Relaxed structures: amorphous SiO2/HfO2 with an oxide layer of 75% Zr and 25% V

Each slab has the added oxide between SiO2 below and HfO2 above. Learned potentials melted, quenched and relaxed it. DFT then relaxed only its middle, for up to 12 steps.

A slab (Hf24O113Si24V2Zr6), relaxed in r2SCAN:
169
Lattice="10.5 0 0 0 10.5 0 0 0 29" pbc="T T F"
O 4.412 6.795 5.084
O 7.144 5.593 5.185
O 6.762 8.245 5.224
O 9.366 8.758 5.232
O 7.743 0.365 5.418
O 1.712 7.989 5.414
O 1.966 5.513 5.62
Si 6.051 6.814 5.599
O 9.973 4.476 5.667
Si 2.872 6.86 5.805
Si 7.913 9.271 5.813
O 7.751 3.126 5.963
Si 8.308 4.665 5.989
O 5.55 1.588 6.094
Si 0.274 8.526 6.052
Si 7.18 1.645 6.293
Si 0.908 4.649 6.526
O 0.64 10.018 6.543
O 3.124 0.401 6.644
O 1.903 3.441 7.049
Si 4.538 0.977 7.212
O 5.881 6.712 7.211
O 10.245 7.582 7.252
O 8.402 5.485 7.386
O 3.268 7.054 7.382
Si 1.796 0.036 7.514
O 7.734 9.245 7.461
O 4.245 4.676 7.587
O 7.498 1.3 7.871
O 0.429 5.288 7.958
Si 4.544 6.226 7.969
Si 9.655 6.299 8.037
Si 3.195 3.532 8.061
O 5.365 10.351 8.062
O 4.045 2.17 8.17
O 1.057 1.199 8.409
Si 6.973 10.341 8.42
O 2.264 9.379 8.56
O 9.172 6.701 9.501
O 2.86 4.054 9.56
O 4.471 6.238 9.57
O 7.105 10.341 10.022
Si 1.099 1.183 10.067
Si 2.641 9.322 10.133
Si 3.642 5.132 10.46
O 4.115 8.745 10.491
O 2.434 0.383 10.576
O 10.355 0.373 10.74
O 1.025 2.666 10.682
O 7.314 5.278 10.848
Si 8.811 5.878 10.833
O 1.582 8.33 10.917
O 9.926 4.742 11.034
O 4.796 4.451 11.365
O 2.556 5.89 11.376
Si 6.877 0.073 11.636
Si 0.068 3.442 11.739
Si 6.072 5.308 11.9
Si 4.786 8.268 11.948
O 9.328 2.406 12.033
O 8.934 6.968 12.021
Si 2.119 7.294 12.039
Si 9.646 0.788 12.147
O 5.615 6.863 12.056
O 5.837 9.468 12.144
O 6.438 1.513 12.28
O 8.344 10.359 12.294
O 3.382 7.99 12.782
O 0.907 3.866 13.056
O 0.939 6.872 13.114
O 6.524 4.505 13.255
Si 9.783 6.967 13.365
O 0.016 0.687 13.501
Zr 6.582 2.608 13.943
O 9.594 5.561 14.205
O 9.44 8.225 14.252
O 5.251 8.599 14.348
Zr 1.214 5.022 14.667
O 3.171 5.317 14.726
O 4.8 1.995 14.761
O 8.472 2.486 14.834
O 2.033 1.394 15.248
Zr 10.32 1.408 15.314
Zr 8.533 4.545 15.727
V 3.563 1.501 15.899
O 0.341 3.597 15.873
O 6.528 3.94 15.856
V 5.263 8.952 15.886
Zr 4.57 5.067 16.084
O 6.679 9.888 16.112
O 10.085 10.151 16.119
O 4.026 10.26 16.079
O 0.716 6.723 16.158
Zr 9.617 8.137 16.212
O 5.404 6.936 16.267
O 8.16 6.496 16.364
O 3.378 3.236 16.573
O 3.277 5.547 17.625
O 8.623 4.267 17.672
O 2.892 1.249 17.823
O 0.399 1.521 17.835
O 8.144 8.598 17.815
O 8.114 1.505 17.888
O 5.589 1.556 17.948
Hf 1.668 3.16 17.931
Hf 6.773 6.925 17.921
O 2.772 8.531 17.944
O 0.26 8.468 18.034
O 5.566 8.643 18.034
O 5.816 4.982 18.062
O 0.72 4.931 18.203
Hf 1.625 6.782 18.169
Hf 6.9 10.347 18.217
Hf 6.909 3.163 18.312
Hf 1.625 10.193 18.328
O 8.342 6.559 19.316
Hf 9.49 1.505 19.444
O 3.097 3.342 19.378
Hf 4.229 1.514 19.468
Hf 9.597 4.88 19.452
Hf 4.266 5.102 19.473
Hf 9.374 8.405 19.52
Hf 4.156 8.493 19.516
O 8.337 10.224 19.704
O 8.285 3.214 19.835
O 3.03 6.743 19.786
O 3.033 10.264 19.792
O 0.372 3.118 19.869
O 5.577 3.225 19.938
O 0.317 6.768 19.912
O 5.598 6.816 19.853
O 0.355 10.27 19.896
O 5.596 10.328 19.908
O 4.45 1.497 21.596
O 9.704 1.496 21.572
O 4.449 4.997 21.595
O 9.703 4.995 21.572
O 4.449 8.496 21.596
O 9.702 8.495 21.572
O 1.732 1.489 21.781
O 6.977 1.499 21.779
O 1.731 4.991 21.778
O 6.976 4.996 21.78
O 1.732 8.492 21.781
O 6.974 8.497 21.782
Hf 0.617 3.24 22.057
Hf 5.862 3.246 22.078
Hf 0.617 6.742 22.057
Hf 5.862 6.745 22.077
Hf 0.618 10.241 22.06
Hf 5.862 10.247 22.077
Hf 3.197 1.49 23.179
Hf 8.454 1.496 23.159
Hf 3.196 4.991 23.177
Hf 8.454 4.995 23.159
Hf 3.197 8.49 23.179
Hf 8.453 8.495 23.159
O 9.748 3.242 23.528
O 9.746 6.746 23.526
O 9.745 10.245 23.527
O 2.049 3.241 23.595
O 4.493 3.244 23.553
O 7.308 3.247 23.596
O 2.049 6.74 23.595
O 4.493 6.742 23.552
O 7.307 6.745 23.594
O 2.049 10.24 23.6
O 4.492 10.244 23.551
O 7.306 10.248 23.594

A slab (Hf24O113Si24V2Zr6), relaxed in r2SCAN:
169
Lattice="10.5 0 0 0 10.5 0 0 0 29" pbc="T T F"
O 4.008 6.889 5.056
O 0.987 2.714 5.194
O 1.86 5.415 5.182
O 1.375 8.033 5.24
O 0.278 0.039 5.386
O 5.607 4.732 5.426
O 6.736 7.254 5.441
O 9.162 8.438 5.594
Si 2.464 6.873 5.653
O 5.872 1.86 5.777
Si 0.933 4.253 5.815
Si 5.41 6.345 5.75
O 9.908 4.815 5.921
Si 0.179 8.973 5.893
Si 1.073 1.298 6.046
O 6.916 9.828 6.04
Si 6.163 3.413 6.243
Si 7.649 8.38 6.232
O 2.594 0.757 6.267
O 7.766 3.491 6.262
Si 6.219 0.589 6.774
Si 8.824 4.387 7.062
O 1.383 4.031 7.345
O 5.21 6.527 7.349
O 2.664 7.051 7.273
O 4.829 0.07 7.47
O 0.377 8.959 7.491
O 0.527 1.597 7.575
Si 3.307 0.58 7.722
O 5.564 3.476 7.744
O 8.032 5.595 7.741
O 7.77 8.082 7.842
O 7.292 1.156 7.886
Si 3.836 6.4 8.2
O 3.392 2.081 8.344
Si 0.557 3.048 8.324
O 9.531 3.603 8.302
O 3.46 4.846 8.322
Si 4.21 3.451 8.608
Si 8.073 6.816 8.75
O 2.446 10.055 8.684
Si 10.205 8.765 8.999
O 9.13 9.972 9.23
Si 7.952 0.651 9.314
O 9.534 7.286 9.286
O 4.227 7.014 9.644
O 1.284 3.552 9.674
O 6.948 6.455 9.818
O 8.654 1.906 10.069
O 6.712 0.201 10.227
O 4.382 3.324 10.204
O 0.637 1.202 10.446
O 0.802 8.615 10.364
Si 5.602 6.994 10.522
Zr 2.213 10.472 10.693
O 0.734 5.938 10.982
O 4.174 10.241 10.961
Si 9.875 1.962 11.128
Si 1.031 4.341 11.061
O 5.973 8.413 11.081
Si 5.735 9.99 11.302
Si 3.64 3.149 11.625
O 10.268 3.48 11.641
Si 0.93 7.415 11.625
O 2.444 4.237 11.848
O 5.417 5.98 11.778
O 2.923 1.717 12.032
O 9.372 1.163 12.446
O 2.332 7.631 12.407
O 4.904 3.378 12.573
O 1.216 10.3 12.679
O 10.289 7.587 12.792
O 6.163 10.287 12.825
Si 10.342 0.363 13.439
V 5.839 6.133 13.46
O 6.387 7.64 13.866
Hf 2.529 1.014 14.026
O 6.721 4.848 14.119
O 9.432 9.67 14.088
O 3.619 9.785 14.063
O 4.268 5.968 14.283
Si 10.18 8.242 14.282
Zr 5.391 3.146 14.396
Zr 2.891 7.901 14.396
O 0.59 1.299 14.52
O 3.243 2.874 14.617
Zr 5.662 9.719 14.687
O 5.364 1.303 14.856
O 1.123 8.675 14.998
O 9.706 7.273 15.477
O 4.579 8.081 15.672
O 2.373 6.693 16.136
O 2.571 0.891 16.191
O 5.008 4.016 16.267
Hf 4.312 6.167 16.365
O 6.485 10.179 16.456
Hf 3.147 2.814 16.61
O 1.543 4.037 16.774
Zr 0.411 7.553 17.08
O 6.008 6.214 17.614
Hf 1.377 0.203 17.753
O 2.195 8.947 17.757
O 10.242 9.526 17.774
O 4.558 2.155 18.046
O 10.016 2.709 18.013
O 3.823 5.081 18.065
O 9.036 7.384 18.093
Hf 5.969 0.423 18.181
O 0.258 5.562 18.234
O 1.972 2.177 18.27
V 0.804 3.856 18.306
O 4.823 9.168 18.345
Zr 5.864 4.039 18.369
O 7.098 2.106 18.622
Hf 6.303 7.781 18.808
O 7.298 9.675 19.011
O 7.627 4.532 19.141
Hf 9.129 9.055 19.538
O 2.286 0.225 19.64
Hf 8.836 2.38 19.633
Hf 9.082 5.919 19.616
Hf 3.297 8.939 19.604
O 2.252 7.266 19.664
Hf 3.396 2.026 19.783
O 2.026 3.973 19.776
Hf 3.175 5.608 19.856
O 9.75 0.572 20.006
O 4.848 0.608 20.146
O 4.812 3.897 20.128
O 4.816 7.32 20.124
O 7.655 7.363 20.138
O 9.986 3.991 20.185
O 10.262 7.527 20.272
O 3.672 2.212 21.82
O 8.923 2.216 21.809
O 3.672 5.712 21.82
O 8.926 5.718 21.806
O 3.669 9.219 21.821
O 8.922 9.226 21.806
O 0.954 2.217 22.012
O 6.2 2.214 22.014
O 0.955 5.714 22.008
O 6.2 5.717 22.007
O 0.952 9.218 22.013
O 6.198 9.217 22.008
Hf 5.084 0.465 22.304
Hf 10.338 0.468 22.294
Hf 5.087 3.965 22.301
Hf 10.34 3.964 22.291
Hf 5.086 7.466 22.301
Hf 10.342 7.466 22.29
Hf 2.424 2.213 23.406
Hf 7.678 2.215 23.397
Hf 2.423 5.711 23.404
Hf 7.677 5.717 23.391
Hf 2.422 9.215 23.407
Hf 7.675 9.217 23.393
O 1.276 0.467 23.828
O 3.72 0.464 23.782
O 6.53 0.464 23.826
O 8.972 0.468 23.769
O 1.276 3.966 23.828
O 3.72 3.961 23.777
O 6.531 3.969 23.822
O 8.971 3.967 23.762
O 1.279 7.463 23.822
O 3.721 7.464 23.777
O 6.532 7.467 23.82
O 8.973 7.469 23.759

A slab (Hf24O113Si24V2Zr6), relaxed in r2SCAN:
169
Lattice="10.5 0 0 0 10.5 0 0 0 30" pbc="T T F"
O 7.545 0.778 5.481
O 10.329 0.141 5.597
O 1.851 8.677 5.708
O 4.796 1.503 5.824
O 2.401 5.958 5.926
O 2.276 0.732 5.974
O 6.737 3.185 5.993
Si 8.825 0.057 6.209
Si 6.364 1.635 6.238
O 4.416 7.71 6.21
O 8.548 8.969 6.204
Si 1.202 10.078 6.302
O 6.147 5.694 6.404
Si 2.773 7.508 6.362
O 2.776 3.269 6.485
Si 3.366 1.736 6.591
O 0.393 4.509 6.941
Si 2.027 4.667 6.894
Si 6.69 4.343 7.105
O 9.346 6.672 7.145
Si 5.548 6.995 7.166
Si 8.456 7.984 7.47
O 8.212 4.478 7.648
O 8.913 0.657 7.741
O 6.854 7.806 7.678
O 6.475 1.238 7.82
Si 9.656 5.201 7.756
O 0.888 9.844 7.892
O 2.497 7.604 7.961
O 3.584 1.217 8.107
O 5.593 3.934 8.247
O 2.55 5.073 8.382
O 4.798 6.534 8.526
Si 7.773 1.135 8.803
O 9.142 8.653 8.774
Si 3.217 6.475 8.872
Si 0.05 9.358 9.195
O 10.115 5.268 9.304
O 8.348 2.487 9.484
Si 3.811 1.324 9.704
Si 5.36 3.973 9.882
O 7.446 0.156 10.041
O 0.837 8.3 10.116
O 10.336 0.057 10.242
O 4.851 2.464 10.167
O 4.443 10.414 10.161
O 2.676 6.69 10.372
O 2.431 1.601 10.524
O 6.789 4.235 10.586
O 4.408 5.027 10.618
Si 10.437 4.812 10.818
Si 7.968 3.21 10.897
O 1.213 3.839 11.015
Si 1.38 7.278 11.191
O 4.921 8.161 11.335
O 9.182 4.079 11.492
O 0.254 6.197 11.595
Si 4.825 9.747 11.582
Si 7.506 0.444 11.65
Si 1.629 2.415 11.665
Si 10.362 0.066 11.88
O 7.532 2.045 11.924
Zr 4.252 6.493 12.065
O 0.322 1.598 12.164
O 6.192 10.278 12.266
O 8.824 10.318 12.34
O 2.265 7.447 12.548
O 0.79 9.504 12.647
O 3.666 10.174 12.637
O 2.466 2.65 13.044
O 5.752 5.931 13.102
Zr 2.511 9.124 13.749
O 4.099 7.797 14.215
Si 2.622 2.004 14.52
O 1.798 0.602 14.746
O 4.212 1.713 14.727
O 4.11 4.963 14.885
Hf 5.46 6.5 14.935
O 7.489 6.775 14.932
O 0.882 6.45 15.324
O 6.741 2.567 15.424
O 9.73 9.042 15.513
Zr 9.254 7.062 15.56
O 2.097 3.011 15.716
Si 5.406 1.746 15.82
O 2.053 8.894 15.888
O 5.843 0.178 16.137
O 9.303 4.452 16.193
Zr 0.402 10.368 16.234
V 1.952 7.23 16.39
O 9.954 1.583 16.618
Zr 3.81 4.281 16.638
Zr 7.511 3.816 16.774
O 5.934 5.247 16.765
O 3.512 6.635 16.904
Hf 0.48 3.601 16.997
O 4.806 2.542 17.107
O 5.972 8.007 17.217
O 8.872 7.064 17.405
V 5.989 9.662 17.54
O 2.067 4.717 17.582
O 1.168 7.289 17.878
O 7.872 2.497 18.278
O 0.263 10.131 18.324
O 4.605 9.944 18.465
O 7.46 10.061 18.468
O 0.581 2.409 18.622
O 7.574 4.936 18.713
O 10.491 4.861 18.707
Hf 5.888 6.204 18.701
Hf 9.403 1.285 18.781
O 4.26 4.835 18.768
Hf 2.65 6.295 19.053
Hf 9.158 6.325 19.205
O 4.411 7.339 19.524
O 7.255 7.336 19.677
O 2.148 8 20.089
O 9.653 7.98 20.212
Hf 0.666 9.321 20.189
Hf 7.541 3.6 20.308
Hf 0.662 3.669 20.289
Hf 7.713 9.136 20.314
Hf 3.97 9.193 20.291
O 5.879 2.49 20.353
O 9.341 2.554 20.417
O 2.462 2.74 20.378
Hf 4.238 3.555 20.39
O 9.322 10.483 20.59
O 5.888 5.099 20.718
O 2.208 5.252 20.685
O 2.376 10.394 20.748
O 5.865 9.897 20.79
O 9.229 5.105 20.855
O 0.593 3.954 22.408
O 4.094 3.954 22.405
O 7.597 3.956 22.403
O 0.586 9.205 22.401
O 4.095 9.204 22.401
O 7.605 9.206 22.401
O 0.594 1.233 22.595
O 4.095 1.229 22.596
O 7.596 1.232 22.592
O 0.592 6.48 22.597
O 4.093 6.479 22.597
O 7.594 6.482 22.592
Hf 2.342 0.118 22.884
Hf 5.847 0.117 22.882
Hf 9.345 0.113 22.886
Hf 2.341 5.365 22.89
Hf 5.844 5.366 22.887
Hf 9.342 5.363 22.888
Hf 0.593 2.699 23.99
Hf 4.095 2.701 23.987
Hf 7.596 2.699 23.986
Hf 0.591 7.952 23.985
Hf 4.094 7.951 23.984
Hf 7.596 7.951 23.983
O 9.344 1.548 24.413
O 2.344 1.552 24.411
O 5.846 1.552 24.41
O 2.344 3.994 24.363
O 5.846 3.993 24.358
O 9.34 3.991 24.362
O 2.342 6.805 24.412
O 5.844 6.804 24.411
O 9.341 6.8 24.413
O 2.34 9.245 24.352
O 5.847 9.244 24.352
O 9.345 9.243 24.363

A slab (Hf24O113Si24V2Zr6), relaxed in r2SCAN:
169
Lattice="10.5 0 0 0 10.5 0 0 0 29" pbc="T T F"
O 3.939 5.173 5.09
O 6.318 6.711 5.067
O 8.316 8.392 5.245
O 1.421 1.264 5.321
O 9.181 1.003 5.387
O 1.202 4.577 5.385
O 3.978 0.631 5.521
O 0.269 9.429 5.521
O 8.992 4.563 5.583
O 10.44 6.802 5.593
O 5.67 9.144 5.553
O 6.534 1.057 5.746
Si 5.37 5.598 5.758
Si 6.825 8.054 5.828
Si 0.126 0.5 5.904
O 6.305 4.277 5.915
Si 2.709 4.539 5.977
Si 9.786 8.22 5.952
Si 10.389 5.257 6.066
Si 5.329 0.082 6.196
Si 2.78 1.459 6.19
O 3.137 3.019 6.275
Si 7.97 1.132 6.468
Si 7.769 4.099 6.573
O 8.038 2.604 7.103
O 4.993 6.322 7.159
O 2.613 5.385 7.362
O 0.086 0.824 7.516
O 7.034 8.044 7.457
O 9.595 8.329 7.567
O 8.042 10.459 7.58
O 2.591 0.856 7.691
O 10.423 5.112 7.7
O 5.168 0.045 7.819
O 7.86 4.992 7.923
Si 8.206 8.943 8.146
Si 3.793 6.082 8.202
Si 1.27 0.757 8.618
Si 9.235 4.966 8.792
O 3.132 7.472 8.909
O 1.461 9.719 9.197
Si 5.003 0.321 9.371
O 4.349 5.221 9.428
O 4.523 1.842 9.728
O 8.053 8.584 9.702
O 1.326 1.84 9.778
O 9.437 3.702 9.782
O 9.176 6.245 9.783
Si 2.672 8.784 9.815
O 6.486 0.209 10.003
O 3.996 9.723 9.987
O 6.622 6.261 10.371
Si 8.005 7.125 10.446
Si 5.281 5.435 10.725
O 8.312 1.8 11.117
Si 4.655 2.504 11.214
Si 9.3 3.083 11.288
O 5.441 3.927 11.271
Si 7.053 0.823 11.387
Si 1.641 1.941 11.381
O 2.158 8.472 11.353
O 3.092 2.658 11.704
O 0.299 2.707 11.883
O 4.491 6.287 11.866
O 1.768 0.486 12.037
O 5.715 1.548 12.044
O 8.274 7.529 11.98
O 10.228 9.355 11.959
O 7.617 10.104 12.261
O 8.659 4.035 12.406
Si 1.305 9.461 12.369
Si 8.76 8.989 12.529
V 4.165 6.772 13.506
O 4.549 8.5 13.654
O 2.583 6.545 13.856
O 0.032 5.718 14.019
O 1.531 9.259 13.969
O 8.837 8.873 14.11
Hf 9.026 4.571 14.284
O 5.051 5.866 14.624
O 6.05 0.366 14.71
V 5.214 9.383 15.034
O 7.837 6.069 15.071
O 7.244 3.407 15.161
Zr 1.329 5.974 15.51
O 2.034 4.207 15.75
O 6.344 8.373 15.693
O 9.758 3.539 15.811
Zr 8.551 7.969 15.773
O 2.153 1.361 15.898
Zr 1.534 10.047 15.867
Zr 6.351 4.987 16.001
Zr 6.449 1.749 16.084
O 3.991 9.793 16.141
O 4.969 3.201 16.227
O 10.018 9.762 16.322
O 10.085 6.831 16.455
O 2.777 6.917 16.649
Zr 3.062 2.977 16.834
O 8.069 1.466 17.261
Hf 9.323 3.201 17.68
O 7.937 4.904 17.657
O 7.9 8.142 17.744
O 5.551 1.066 17.844
O 5.508 5.35 17.803
O 2.058 9.477 17.791
O 0.02 1.509 18.151
O 0.038 4.83 18.208
Hf 3.922 6.544 18.192
Hf 9.418 10.25 18.221
O 4.946 8.378 18.278
O 2.942 4.526 18.375
Hf 3.996 10.251 18.433
O 2.993 1.665 18.465
Hf 9.362 6.567 18.451
O 10.238 8.406 18.568
O 7.978 3.067 19.405
O 7.806 10.19 19.433
Hf 6.664 4.843 19.514
Hf 6.611 8.331 19.499
Hf 6.674 1.479 19.562
Hf 1.45 4.97 19.634
O 2.566 6.849 19.599
Hf 1.43 8.534 19.619
Hf 1.432 1.313 19.655
O 7.84 6.584 19.772
O 2.717 10.108 20.045
O 0.67 3.145 20.119
O 5.505 3.163 20.053
O 0.143 6.559 20.099
O 5.361 6.566 20.056
O 5.376 10.203 20.053
O 0.108 10.27 20.051
O 1.357 1.396 21.721
O 6.608 1.397 21.723
O 1.358 4.905 21.718
O 6.608 4.902 21.722
O 1.359 8.403 21.72
O 6.608 8.403 21.722
O 4.08 1.406 21.916
O 9.33 1.407 21.916
O 4.081 4.905 21.917
O 9.329 4.906 21.915
O 4.08 8.405 21.915
O 9.332 8.404 21.916
Hf 5.195 3.156 22.209
Hf 10.444 3.157 22.205
Hf 5.196 6.657 22.206
Hf 10.446 6.655 22.203
Hf 5.196 10.155 22.205
Hf 10.446 10.156 22.203
Hf 2.61 1.403 23.305
Hf 7.86 1.403 23.307
Hf 2.609 4.904 23.304
Hf 7.861 4.905 23.307
Hf 2.61 8.404 23.305
Hf 7.862 8.404 23.306
O 1.317 3.157 23.674
O 3.758 3.155 23.732
O 6.567 3.155 23.68
O 9.008 3.156 23.732
O 1.316 6.657 23.677
O 3.758 6.654 23.73
O 6.567 6.659 23.678
O 9.009 6.653 23.731
O 1.317 10.155 23.677
O 3.757 10.155 23.729
O 6.568 10.156 23.678
O 9.008 10.154 23.729

A slab (Hf24O113Si24V2Zr6), relaxed in r2SCAN:
169
Lattice="10.5 0 0 0 10.5 0 0 0 30" pbc="T T F"
O 1.486 5.811 5.467
O 2.027 2.975 5.723
O 1.448 0.438 5.761
O 0.643 8.482 5.824
O 9.312 0.175 6.142
O 3.98 1.221 6.138
O 10.128 4.132 6.22
Si 1.259 4.335 6.18
O 6.756 0.891 6.304
Si 1.515 7.2 6.376
O 5.111 9.277 6.385
Si 0.287 9.986 6.383
Si 2.407 1.551 6.457
O 3.102 7.544 6.59
Si 5.26 0.381 6.709
Si 8.188 0.898 7.116
Si 4.492 8.036 7.268
O 8.543 2.497 7.443
O 7.865 5.227 7.397
Si 9.067 4.085 7.475
O 5.612 6.841 7.464
O 1.867 4.511 7.683
O 0.76 6.857 7.782
O 0.387 9.993 8.006
O 2.063 1.444 8.087
O 5.217 0.581 8.31
Si 6.961 6.324 8.262
O 8.077 10.421 8.461
Si 0.943 5.465 8.603
O 10.018 4.666 8.726
O 7.754 7.709 8.695
O 4.125 8.691 8.725
Si 0.948 0.635 9.007
Si 7.721 9.157 9.393
Si 4.861 9.972 9.418
O 6.448 5.749 9.706
O 0.04 1.634 9.945
O 6.272 9.463 10.035
O 1.625 5.59 10.075
O 1.42 10.131 10.161
O 2.641 7.888 10.447
O 8.841 9.058 10.527
O 3.876 10.328 10.612
O 4.148 5.853 11.031
Si 2.587 9.401 10.951
Si 2.634 6.415 11.054
Si 5.772 5.914 11.183
Si 0.168 1.485 11.587
O 6.244 7.23 12.041
O 1.698 1.43 12.123
O 6.263 4.662 12.067
Si 9.197 9.25 12.061
O 9.92 0.168 12.227
O 9.967 2.68 12.422
O 10.264 8.067 12.446
O 2.19 9.249 12.506
O 2.06 6.571 12.599
O 7.924 9.036 13.031
O 4.208 0.115 13.127
O 5.634 2.54 13.242
Si 7.066 7.673 13.394
Si 5.895 4.117 13.542
V 1.109 7.806 13.481
O 8.179 6.513 13.736
Zr 2.218 0.458 13.752
Si 4.917 1.278 13.915
Si 9.895 2.589 14.056
O 4.579 4.874 14.115
O 9.812 4.223 14.438
O 8.562 1.865 14.582
O 7.144 4.339 14.576
O 0.66 1.721 14.709
Si 8.482 5.255 14.733
O 6.164 8.046 14.676
O 1.251 9.223 14.652
O 3.581 1.768 14.779
O 0.464 6.982 14.81
O 5.868 0.797 15.147
Si 3.962 5.041 15.645
O 2.338 4.859 15.708
Zr 7.713 0.782 16.003
O 9.025 5.797 16.151
O 4.374 6.51 16.234
O 9.571 10.247 16.191
O 4.682 3.779 16.415
Zr 0.455 4.933 16.428
Zr 5.296 8.349 16.497
Hf 0.191 8.488 16.5
Zr 4.499 1.859 16.674
O 4.101 9.944 16.71
O 10.301 3.07 16.897
Hf 0.475 1.242 16.979
O 2.5 2.139 17.112
O 6.955 9.582 17.103
O 1.494 9.795 17.093
O 6.871 2.139 17.186
O 1.055 6.776 17.338
O 4.367 8.065 18.443
O 9.393 1.041 18.475
O 7.401 7.359 18.48
O 9.796 8.605 18.478
Zr 2.971 9.874 18.503
O 1.14 4.521 18.566
O 4.268 1.225 18.74
O 3.625 4.604 18.811
O 6.468 4.642 18.8
O 8.851 4.656 18.82
O 1.468 0.992 18.941
Hf 2.302 6.271 18.937
Hf 7.971 9.6 18.922
Hf 7.632 2.839 18.986
Hf 2.436 2.875 19.096
O 1.984 8.265 19.288
O 7.126 0.899 19.396
V 7.57 5.986 19.39
O 6.386 9.339 20.231
Hf 10.414 1.043 20.333
Hf 4.972 4.527 20.288
Hf 10.263 4.551 20.258
Hf 4.959 7.989 20.349
Hf 5.399 0.873 20.386
O 6.145 2.831 20.43
O 0.873 6.287 20.387
Hf 0.187 8.322 20.352
O 0.931 2.882 20.492
O 6.203 6.291 20.564
O 3.876 9.818 20.613
O 8.911 2.798 20.688
O 3.632 6.334 20.709
O 8.786 6.282 20.695
O 9.012 9.782 20.708
O 3.635 2.869 20.762
O 1.017 9.971 20.903
O 4.788 1.067 22.408
O 10.035 1.077 22.396
O 4.792 4.57 22.406
O 10.037 4.574 22.4
O 4.792 8.062 22.411
O 10.039 8.071 22.401
O 2.261 1.062 22.592
O 7.508 1.077 22.6
O 2.262 4.562 22.594
O 7.51 4.579 22.605
O 2.266 8.061 22.599
O 7.51 8.074 22.603
Hf 3.378 2.814 22.885
Hf 8.623 2.827 22.885
Hf 3.38 6.31 22.889
Hf 8.625 6.326 22.889
Hf 3.378 9.813 22.89
Hf 8.623 9.826 22.883
Hf 0.788 1.065 23.98
Hf 6.039 1.072 23.994
Hf 0.789 4.563 23.983
Hf 6.039 4.572 23.996
Hf 0.79 8.063 23.985
Hf 6.041 8.07 23.998
O 1.937 2.811 24.407
O 4.745 2.822 24.363
O 7.188 2.824 24.416
O 9.996 2.822 24.356
O 1.934 6.31 24.408
O 4.742 6.314 24.371
O 7.187 6.326 24.422
O 9.993 6.321 24.362
O 1.933 9.812 24.407
O 4.742 9.819 24.369
O 7.185 9.824 24.413
O 9.992 9.826 24.354
